Relaxed structures from a DFT study of randomly placed interstitial B atoms in W (Im-3m); 3.0 per 100 lattice sites

They can include metastable forms, forms that only their symmetry keeps from distorting, and reference structures, such as a clean host or a free molecule. Many lattices were held, and may come from another functional. Learned potentials proposed many of the starting structures, and made any amorphous part.

A periodic cell (6 B and 200 W atoms), relaxed in PBEsol with the lattice free:
206
Lattice="-3.1586 -6.3576 -12.5737 3.1612 -12.7233 6.2904 -14.2394 -1.5915 4.7227" pbc="T T T"
W -4.752 -7.953 -10.997
W -6.314 -9.516 -9.434
W -3.174 -9.52 -9.431
W -6.34 -6.365 -9.433
W -3.162 -6.377 -9.426
W -1.618 -11.063 -7.887
W -7.861 -11.042 -7.884
W -11.072 -7.936 -7.859
W -7.901 -7.929 -7.86
W -4.743 -7.92 -7.851
W -1.577 -7.94 -7.853
W -1.597 -14.31 -7.845
W -4.745 -11.09 -7.845
W -14.235 -7.976 -7.847
W -4.748 -4.75 -7.844
W -6.279 -15.861 -6.252
W -3.163 -15.92 -6.279
B -9.462 -14.291 -6.276
W -12.628 -12.67 -6.266
W -6.311 -12.666 -6.271
W -3.165 -12.684 -6.275
W -9.471 -12.298 -6.268
W -15.82 -9.55 -6.27
W -12.653 -9.514 -6.265
W -6.311 -9.494 -6.276
W -3.168 -9.501 -6.278
W -9.485 -9.439 -6.269
W -12.654 -6.369 -6.29
W -9.514 -6.355 -6.295
W -6.344 -6.351 -6.292
W -3.133 -6.353 -6.287
W -4.723 -4.762 -4.754
W -7.854 -17.544 -4.674
W -4.739 -17.493 -4.717
W -1.621 -17.545 -4.672
W -14.224 -14.302 -4.731
W -7.912 -14.277 -4.722
W -4.732 -14.291 -4.714
W -1.569 -14.319 -4.733
W -10.997 -14.24 -4.687
W -14.239 -11.114 -4.706
W -7.863 -11.051 -4.668
W -4.738 -11.102 -4.702
W -1.62 -11.079 -4.681
W -11.089 -11.045 -4.663
W -14.223 -7.969 -4.702
W -11.076 -7.935 -4.696
W -7.9 -7.939 -4.699
W -4.73 -7.925 -4.71
W -1.563 -7.94 -4.697
W -7.961 -4.833 -4.699
W -1.528 -4.801 -4.681
W -6.323 -19.1 -3.155
W 0.017 -15.93 -3.153
W -12.625 -12.653 -3.158
W -0.012 -12.722 -3.154
W -15.767 -6.402 -3.168
W -6.306 -3.249 -3.201
W -3.137 -3.192 -3.159
W -9.478 -19.122 -3.137
W -12.664 -15.909 -3.121
W -9.491 -15.925 -3.129
W -6.341 -15.898 -3.145
W -3.192 -15.903 -3.14
W -9.475 -12.668 -3.133
W -6.325 -12.692 -3.137
W -3.174 -12.713 -3.138
W -12.651 -9.517 -3.104
W -9.485 -9.509 -3.104
W -6.311 -9.521 -3.121
W -3.17 -9.531 -3.132
W -0.002 -9.547 -3.129
W -12.649 -6.369 -3.142
W -9.499 -6.381 -3.137
W -6.315 -6.377 -3.146
W -3.15 -6.367 -3.143
W -14.249 -17.892 -1.575
W -11.086 -17.53 -1.558
W -7.929 -17.504 -1.577
W -4.805 -17.529 -1.61
B -14.254 -15.91 -1.589
W -11.074 -14.308 -1.586
W -7.923 -14.313 -1.597
W -4.804 -14.27 -1.608
W -1.59 -14.342 -1.569
W -14.258 -13.927 -1.587
W -1.606 -11.159 -1.569
W -7.905 -11.121 -1.556
W -4.755 -11.121 -1.565
W -14.243 -11.049 -1.557
W -7.899 -7.961 -1.554
W -1.591 -7.957 -1.571
W -14.216 -7.94 -1.556
W -4.743 -7.95 -1.564
W -7.889 -4.859 -1.58
W -14.165 -4.764 -1.575
W -11.068 -4.787 -1.569
W -4.733 -4.793 -1.594
W -1.594 -4.764 -1.572
W -1.597 -1.601 -1.574
W -11.065 -11.123 -1.539
W -11.069 -7.931 -1.54
W -12.626 -19.145 0.033
W -12.691 -15.917 -0.036
W -9.522 -15.923 -0.019
W -6.422 -15.911 -0.015
W -3.569 -15.909 -0.014
B -1.59 -15.911 -0.011
W 0.39 -15.91 -0.009
W -9.456 -12.773 -0.026
W -12.657 -12.724 0.011
W -6.342 -12.717 0.012
W -3.2 -12.732 0.008
W -0.002 -12.748 0.002
W -0.062 -9.592 -0.023
W -6.343 -9.539 0.012
W -3.184 -9.549 -0.008
W -6.314 -6.371 0.007
W -3.169 -6.358 -0.006
W -12.673 -6.315 -0.008
W -9.455 -6.329 -0.012
W -0.052 -6.329 -0.021
W -9.514 -3.248 0.035
W -6.28 -3.243 0.023
W -3.163 -3.187 -0.011
W -0.02 -3.184 0.014
W -0.017 -0.083 0.001
W -12.622 -9.54 0.06
W -9.508 -9.537 0.05
W -1.583 -14.347 1.534
W -11.06 -17.518 1.57
W -7.937 -17.516 1.566
W -11.067 -14.386 1.562
W -7.921 -14.343 1.561
W -4.8 -14.31 1.6
W 1.623 -14.28 1.598
W -11.058 -11.519 1.613
W -7.918 -11.155 1.571
W -1.607 -11.16 1.563
W -4.757 -11.112 1.564
W 1.555 -11.138 1.575
B -11.067 -9.54 1.622
W 1.198 -7.957 1.575
W -14.226 -7.938 1.597
W -7.916 -7.918 1.586
W -4.764 -7.925 1.578
W -1.656 -7.94 1.562
W -11.07 -7.562 1.617
W -14.23 -4.753 1.59
W -7.895 -4.765 1.581
W -4.728 -4.768 1.572
W -1.602 -4.752 1.575
W -11.082 -4.708 1.602
W -7.896 -1.627 1.57
W -4.738 -1.599 1.565
W -6.38 -15.974 3.113
W -12.617 -15.885 3.1
W -9.495 -15.923 3.136
W -0.028 -12.742 3.135
W -6.355 -9.501 3.106
W -3.127 -9.477 3.092
W -3.162 -6.329 3.146
W -6.315 -3.156 3.147
W -12.694 -12.777 3.19
W -9.447 -12.794 3.181
W -6.299 -12.746 3.16
W -3.179 -12.743 3.154
W -0.056 -9.58 3.174
W -12.656 -9.539 3.154
W -9.491 -9.547 3.151
W -12.692 -6.309 3.203
W -9.459 -6.295 3.193
W -6.311 -6.306 3.151
W -0.049 -6.318 3.175
W -12.664 -3.188 3.164
W -9.496 -3.171 3.154
W -4.677 -10.769 4.65
W -4.736 -14.735 4.704
W -7.899 -14.364 4.722
W -1.585 -14.356 4.69
W -11.063 -14.32 4.73
B -4.737 -12.751 4.709
W -7.881 -11.198 4.671
W 1.528 -11.195 4.687
W -1.594 -11.132 4.716
W -7.834 -7.869 4.719
W -1.59 -7.922 4.733
W -11.083 -4.761 4.746
W -7.927 -4.686 4.704
W -11.074 -11.146 4.755
W -11.059 -7.945 4.77
W -4.757 -7.859 4.751
W -9.488 -15.9 6.299
W -6.276 -12.823 6.263
W -3.173 -12.751 6.257
W -9.464 -12.747 6.292
W -0.031 -12.749 6.279
B -11.062 -9.55 6.304
W -9.093 -9.535 6.304
W -12.682 -6.354 6.307
W -6.307 -9.923 6.367
W -11.085 -11.143 7.844
W -11.081 -14.318 7.867
W -7.907 -14.335 7.868
W -7.909 -11.226 7.941
W -9.475 -12.801 9.416

A periodic cell (6 B and 200 W atoms), relaxed in PBEsol with the lattice free:
206
Lattice="0.0024 -6.3542 -12.6481 -12.5855 -6.3606 3.1677 -6.289 12.7175 -6.3274" pbc="T T T"
W -7.895 4.857 -17.33
W -15.682 0.017 -15.798
W -12.564 0.033 -15.817
W -9.424 0.391 -15.841
W -12.591 3.225 -15.794
W -6.278 3.248 -15.81
W -9.443 3.288 -15.787
W -6.286 6.397 -15.769
W -10.995 -1.575 -14.273
W -7.879 -1.581 -14.289
W -4.721 -1.575 -14.259
W -4.727 1.615 -14.266
W -14.125 -1.568 -14.243
W -17.228 -1.514 -14.165
W -17.245 1.577 -14.163
W -14.141 1.622 -14.22
W -11.033 1.666 -14.211
W -7.831 1.667 -14.229
W -11.022 4.815 -14.208
W -7.864 4.812 -14.198
W -9.437 -3.189 -12.711
W -6.284 -3.173 -12.746
W -3.137 -3.18 -12.667
W -15.73 -3.146 -12.661
W -12.589 -3.149 -12.687
W -12.581 0.03 -12.665
W -9.439 0.046 -12.695
W -6.281 0.021 -12.702
W -3.149 0.04 -12.686
W -6.282 3.2 -12.656
W -12.604 -6.328 -12.619
W -3.15 -6.34 -12.637
W -15.703 0.035 -12.622
W -15.721 3.203 -12.63
W -12.59 3.211 -12.636
W -9.435 3.214 -12.646
W -9.424 6.37 -12.609
W -6.294 6.379 -12.618
W -7.885 -1.55 -11.171
W -7.888 -4.798 -11.122
W -4.693 -4.784 -11.111
W -14.205 -4.695 -11.125
W -10.975 -4.704 -11.122
W -17.306 -1.555 -11.053
W -11.001 -1.56 -11.132
W -14.163 -1.55 -11.098
W -4.671 -1.547 -11.145
W -14.16 1.615 -11.066
W -11.024 1.592 -11.093
W -7.865 1.574 -11.103
W -4.72 1.585 -11.105
W -7.865 4.744 -11.055
W -14.161 4.772 -11.054
W -11.017 4.764 -11.054
W -4.726 4.773 -11.075
W -14.148 -7.926 -11.037
W -11.026 -7.936 -11.02
W -7.877 -7.944 -11.043
W -4.741 -7.913 -11.044
W -1.61 -4.777 -11.001
W -17.305 1.619 -11.041
W -7.846 7.97 -11.036
W -6.288 -3.165 -9.889
W -9.41 -3.154 -9.554
W -12.581 -3.082 -9.583
W -12.566 -12.678 -9.456
W -12.576 -9.903 -9.455
W -9.43 -9.54 -9.46
B -12.584 -7.925 -9.472
W -9.427 -6.335 -9.488
W -6.296 -6.335 -9.493
W -12.58 -5.946 -9.51
W -3.153 -3.163 -9.5
W -15.752 -3.142 -9.517
W -15.746 0.028 -9.488
W -12.591 0.026 -9.519
W -9.434 -0.01 -9.532
W -6.281 -0.029 -9.536
W -3.144 -0.004 -9.501
W -9.483 3.099 -9.533
W -6.255 3.087 -9.532
W -15.728 3.187 -9.478
W -12.59 3.177 -9.482
W -9.412 6.33 -9.453
W -6.306 6.327 -9.464
W -6.245 9.603 -9.516
W -3.163 -6.319 -9.444
W -12.564 6.339 -9.445
W -10.961 -1.56 -7.982
W -14.199 -1.54 -7.964
W -14.137 -7.933 -7.92
W -11.024 -7.93 -7.91
W -7.873 -7.915 -7.888
W -14.232 -4.739 -7.932
W -10.915 -4.739 -7.926
W -7.827 -4.744 -7.9
W -4.732 -4.741 -7.883
W -1.586 -4.741 -7.866
B -6.277 -3.187 -7.906
W -7.829 -1.639 -7.926
W -4.726 -1.623 -7.914
W -1.573 -1.575 -7.915
W -7.854 1.444 -7.927
W -11.025 1.547 -7.921
W -4.696 1.53 -7.922
W -17.301 1.597 -7.888
W -14.165 1.595 -7.906
W -7.9 4.302 -7.926
W -11.004 4.72 -7.885
W -4.682 4.677 -7.939
W -17.279 4.77 -7.916
W -14.139 4.758 -7.893
B -7.884 6.309 -7.917
W -10.98 7.957 -7.876
W -4.718 7.961 -7.896
W -7.783 8.314 -7.837
W -12.578 -3.155 -6.719
W -15.728 -3.19 -6.352
W -12.609 -0.027 -6.357
W -6.358 5.978 -6.392
W -12.588 -9.53 -6.306
W -9.43 -6.355 -6.305
W -12.581 -6.325 -6.347
W -6.29 -6.349 -6.279
W -9.423 -3.186 -6.31
W -3.143 -3.178 -6.293
W -9.447 -0.059 -6.334
W -6.278 -0.068 -6.313
W -15.748 -0.007 -6.327
W -3.138 -0.016 -6.324
W -9.481 3.048 -6.292
W -6.252 3.023 -6.311
W -12.591 3.149 -6.326
W -3.136 3.146 -6.304
W -15.71 3.177 -6.325
W -15.677 6.348 -6.321
W -9.413 6.34 -6.338
W -12.553 6.351 -6.316
B -6.24 7.98 -6.318
W -9.455 9.624 -6.284
W -6.228 9.981 -6.288
W -6.292 -3.205 -5.923
W -1.563 -1.579 -4.752
W -11.076 1.486 -4.772
W -7.848 1.48 -4.769
W -17.226 4.825 -4.779
W -11.028 8.017 -4.766
W -7.809 8.035 -4.788
W -4.724 7.962 -4.763
W -11.023 -7.926 -4.744
W -14.141 -4.761 -4.742
W -11.036 -4.755 -4.731
W -7.906 -4.814 -4.67
W -4.683 -4.806 -4.669
B -12.6 -3.201 -4.738
W -14.152 -1.627 -4.738
W -11.051 -1.641 -4.736
W -7.912 -1.608 -4.68
W -4.686 -1.573 -4.692
W -1.606 1.55 -4.698
W -14.18 1.559 -4.744
W -4.71 1.555 -4.74
W -10.997 4.744 -4.729
W -7.916 4.683 -4.71
W -4.72 4.719 -4.728
W -14.12 4.758 -4.74
W -14.13 7.949 -4.73
W -12.587 -9.521 -3.155
W -15.755 -0.028 -3.165
W -3.162 0.001 -3.16
W -9.462 2.762 -3.164
W -12.59 3.14 -3.173
W -6.302 3.123 -3.184
W -15.713 3.203 -3.162
W -3.163 3.174 -3.15
B -9.455 4.755 -3.173
W -6.299 6.365 -3.199
W -3.168 6.371 -3.173
W -12.582 -6.356 -3.142
W -9.436 -6.38 -3.137
W -9.454 -3.219 -3.1
W -6.295 -3.201 -3.064
W -3.152 -3.148 -3.149
W -9.464 -0.102 -3.144
W -12.62 -0.04 -3.133
W -6.293 -0.038 -3.142
W -12.591 -3.185 -2.756
W -4.724 -1.579 -1.558
W -1.599 -1.483 -1.611
W -11.065 1.529 -1.56
W -7.845 1.516 -1.563
W -14.187 1.593 -1.596
W -4.726 1.584 -1.59
W -1.614 1.573 -1.604
W -10.971 -4.814 -1.524
W -7.844 -4.79 -1.546
W -14.205 -1.564 -1.509
W -10.997 -1.578 -1.491
W -7.87 -1.617 -1.544
W -12.57 -6.358 0.013
W -9.421 -3.192 0.041
W -6.298 -3.172 0.029
W -9.441 -0.02 0.012
W -6.29 -0.013 0.001
W -12.589 -3.197 0.098
W -10.951 -4.8 1.572

A periodic cell (6 B and 200 W atoms), relaxed in PBEsol with the lattice free:
206
Lattice="-0.0003 12.6493 6.3409 -0.0011 6.3334 -12.6992 -15.7586 0.001 -0.0009" pbc="T T T"
W -6.327 6.339 -12.664
W -3.182 6.322 -12.355
W -14.148 7.894 -11.186
W -11.043 7.917 -11.142
W -7.907 7.922 -11.116
W -1.585 7.933 -11.126
W -4.748 7.952 -11.048
W -15.712 9.505 -9.899
W -12.603 6.346 -9.558
W -9.512 6.304 -9.577
W -12.618 9.511 -9.561
W -9.521 9.539 -9.569
W -3.108 6.288 -9.46
W -15.734 6.352 -9.542
W -6.327 6.356 -9.473
W -6.343 9.47 -9.466
W -3.143 12.256 -9.519
W -6.305 12.625 -9.515
W -0.001 12.632 -9.53
W -12.603 12.664 -9.521
W -9.451 12.662 -9.523
W -3.065 9.503 -9.134
W -4.724 4.748 -7.931
W -11.044 4.774 -7.948
W -7.919 4.757 -7.943
W -1.543 4.775 -7.931
W -14.171 4.851 -7.948
W -14.172 7.95 -7.926
W -11.131 7.937 -7.942
W -8.312 7.919 -7.933
B -6.342 7.919 -7.917
W -1.424 7.911 -7.85
B -15.693 9.508 -7.904
W -14.177 11.082 -7.919
W -11.066 11.091 -7.935
W -7.923 11.076 -7.927
W -14.196 14.235 -7.937
W -11.031 14.239 -7.94
W -7.869 14.235 -7.945
W -4.717 14.247 -7.95
W -1.597 14.244 -7.949
W -4.366 7.845 -7.806
W -4.772 11.06 -7.837
W -1.465 11.075 -7.785
W -6.335 3.195 -6.378
W -6.33 6.349 -6.36
W -9.463 12.67 -6.351
W -15.75 15.826 -6.363
W -12.604 15.825 -6.373
W -9.455 15.822 -6.369
W -6.321 15.818 -6.353
W -12.56 3.221 -6.318
W -0.002 3.24 -6.335
W -15.724 6.335 -6.299
W -12.596 6.337 -6.336
W -9.51 6.297 -6.31
W -3.092 6.275 -6.264
W -12.616 9.512 -6.311
W -9.523 9.542 -6.307
W -6.331 9.466 -6.332
W -15.731 12.682 -6.287
W -12.602 12.677 -6.33
W -6.326 12.652 -6.339
W -3.158 12.664 -6.326
W -3.161 15.843 -6.333
W -3.106 9.517 -6.178
W -15.728 9.502 -5.917
W -7.896 4.747 -4.765
W -1.566 4.744 -4.754
W -14.156 4.756 -4.75
W -4.75 4.753 -4.779
W -7.912 7.912 -4.756
W -7.896 11.082 -4.753
W -7.887 14.24 -4.775
W -4.74 14.245 -4.775
W -14.172 14.279 -4.766
W -11.023 14.252 -4.777
W -1.583 14.259 -4.774
W -14.17 17.422 -4.803
W -11.027 17.403 -4.81
W -7.892 17.398 -4.779
W -11.017 4.739 -4.74
W -14.13 7.862 -4.695
W -11.029 7.903 -4.749
W -4.732 7.91 -4.723
W -1.592 7.866 -4.672
W -14.131 11.107 -4.676
W -11.03 11.094 -4.746
W -4.746 11.085 -4.731
W -1.594 11.129 -4.664
W -4.773 17.374 -4.717
W -1.548 17.383 -4.749
W -3.163 3.166 -3.305
W -15.735 3.163 -3.224
W -12.592 3.153 -3.182
W -9.454 3.156 -3.178
W -6.332 3.169 -3.211
W -15.74 6.309 -3.151
W -12.576 6.301 -3.155
W -9.452 6.32 -3.163
W -6.33 6.337 -3.191
W -3.176 6.318 -3.167
W -12.554 9.44 -3.168
W -9.454 9.491 -3.163
W -6.32 9.491 -3.179
W -9.468 12.663 -3.179
W -6.321 12.662 -3.191
W -3.161 12.678 -3.186
W -9.459 15.822 -3.197
W -6.33 15.827 -3.18
W -3.161 15.819 -3.187
W -12.566 15.883 -3.234
W -0.011 15.879 -3.222
W -0.036 9.43 -3.097
W -3.172 9.49 -3.117
W -15.73 12.683 -3.138
W -12.599 12.683 -3.145
W -4.765 1.523 -1.681
W -1.564 1.519 -1.695
W -4.783 4.764 -1.655
W -1.551 4.753 -1.664
W -14.171 1.561 -1.631
W -11.021 1.572 -1.606
W -7.881 1.572 -1.599
W -14.161 4.718 -1.605
W -11.015 4.732 -1.587
W -7.887 4.738 -1.592
W -14.165 7.818 -1.562
W -11.006 7.88 -1.574
W -7.882 7.904 -1.587
W -4.748 7.904 -1.576
W -1.598 7.877 -1.553
W -14.159 10.682 -1.559
W -11.023 11.049 -1.58
W -7.896 11.07 -1.598
W -4.748 11.075 -1.608
W -1.576 11.055 -1.585
B -14.154 12.663 -1.598
W -7.9 14.245 -1.609
W -11.029 14.267 -1.597
W -4.748 14.253 -1.628
W -1.565 14.281 -1.625
W -14.162 14.643 -1.606
W -3.169 3.143 -0.422
W -15.742 3.147 -0.125
W -15.711 12.663 -0.06
W -6.342 12.666 -0.057
W -3.151 12.673 -0.123
W -3.158 15.83 -0.059
W -6.323 3.146 -0.028
W -12.594 3.156 -0.038
W -9.452 3.159 -0.014
W -15.748 6.306 -0.015
W -12.579 6.314 0.002
W -9.444 6.318 0.007
W -6.32 6.318 -0.009
W -3.178 6.3 -0.035
W -0.019 9.417 0.047
W -9.448 9.477 0.006
W -6.326 9.479 -0.023
W -3.169 9.487 -0.003
W -12.609 12.648 -0.023
W -9.472 12.649 -0.018
W -9.459 15.817 -0.014
W -12.56 9.423 0.053
W -4.755 4.67 1.536
W -1.591 4.699 1.45
W -14.143 4.773 1.525
W -4.81 11.076 1.481
W -1.511 11.07 1.491
W -4.795 14.286 1.476
W -1.526 14.288 1.477
B -3.17 3.142 1.569
W -7.875 4.741 1.584
W -11.027 4.753 1.57
W -14.189 7.879 1.607
W -11.012 7.893 1.605
W -7.865 7.897 1.592
W -4.717 7.881 1.604
W -1.612 7.872 1.614
W -14.161 11.04 1.574
W -11.022 11.058 1.586
W -7.897 11.064 1.567
W -11.023 14.232 1.574
W -7.904 14.236 1.555
W -14.155 14.252 1.55
W -3.157 12.711 2.703
W -12.6 12.641 3.138
W -15.729 12.651 3.094
W -6.339 12.654 3.115
B -3.163 7.9 3.184
W -12.605 9.478 3.177
W -9.446 9.483 3.173
W -6.31 9.496 3.163
W 0 9.488 3.176
W -3.161 9.882 3.162
W -9.457 12.645 3.154
W -14.181 11.061 4.732
W -11.028 11.064 4.74
W -7.879 11.068 4.746
B -3.164 12.644 4.691
W -4.766 11.127 4.797
W -1.558 11.123 4.784
W -15.747 12.65 6.318
W -12.597 12.64 6.298
W -9.454 12.648 6.321
